Tetragonal ZnAlBTe4 from first principles

This crystal was derived from ZnAlBS4 (I-4; itself a constructed crystal) by replacing S by Te.

The geometry is from r2SCAN (our DFT code, 500 eV cutoff) under symmetry constraints. Values from the hybrid HSE06 (VASP), PBEsol (our DFT code) and LDA+U (VASP; U = 7.5 eV on Zn d) follow a separate relaxation.

Computing times, on virtual CPUs of a shared Intel Xeon server
Method | k-points | One run
r2SCAN (our DFT code) | 6×6×6 | 1.7 min on 1 CPU
PBEsol (our DFT code) | 6×6×6 | 65 s on 1 CPU
LDA+U (VASP) | 6×6×6 | not given
r2SCAN+D4 (our DFT code) | 6×6×6 | 74 s on 1 CPU
OFR2 (VASP) | 6×6×6 | not given
B1WC (VASP) | 3×3×3 | not given
HSE06 (VASP) | 3×3×3 | not given
One run is the wall time to compute the 7-atom cell from scratch, at fixed geometry with those k-points, plus any analysis of its bands, orbitals and charges, which differs between methods. Semilocal runs correct the energies, forces and stresses of B1WC (VASP) and HSE06 (VASP) for a coarse k-mesh, and a single run's time leaves them out.

Spin-orbit coupling is left out of the properties listed below, though the crystal holds Te. The HSE06 k-mesh is coarse, which can put its gap about 0.05 eV off.

data_ZnAlBTe4
_symmetry_space_group_name_H-M 'I-4'
_symmetry_Int_Tables_number 82
_cell_length_a 6.045
_cell_length_b 6.045
_cell_length_c 10.88
_cell_angle_alpha 90
_cell_angle_beta 90
_cell_angle_gamma 90
loop_
_atom_site_label
_atom_site_fract_x
_atom_site_fract_y
_atom_site_fract_z
B1 0.5 0 0.25
Al1 0 0 0.5
Te1 0.27 0.232 0.1424
Zn1 0 0 0

Al has 4 Te at 2.64 Å; Zn has 4 Te at 2.65 Å; B has 4 Te at 2.30 Å.

Property | Method and value
Band gap (eV) | r2SCAN gives 1.93, HSE06 gives 2.37, PBEsol gives 1.59, LDA+U gives 1.56
Formation energy (eV/atom) | r2SCAN gives −0.249, HSE06 gives −0.269, PBEsol gives −0.124
Volume per atom (Å³) | r2SCAN gives 28.40, HSE06 gives 28.35, PBEsol gives 27.49, LDA+U gives 26.72
Mean static permittivity | r2SCAN gives 9.8, PBEsol gives 11.0
Bulk modulus (GPa) | PBEsol gives 41
Harmonic-mean electron mass (m_e) | r2SCAN gives 0.832, PBEsol gives 0.414, LDA+U gives 0.414
Long-wavelength refractive index | r2SCAN gives 2.81, PBEsol gives 3.04
Shear modulus (GPa) | PBEsol gives 21

In r2SCAN the gap is indirect; the valence edge is mainly Te p.

At 0 K, r2SCAN finds no imaginary vibration at the zone centre.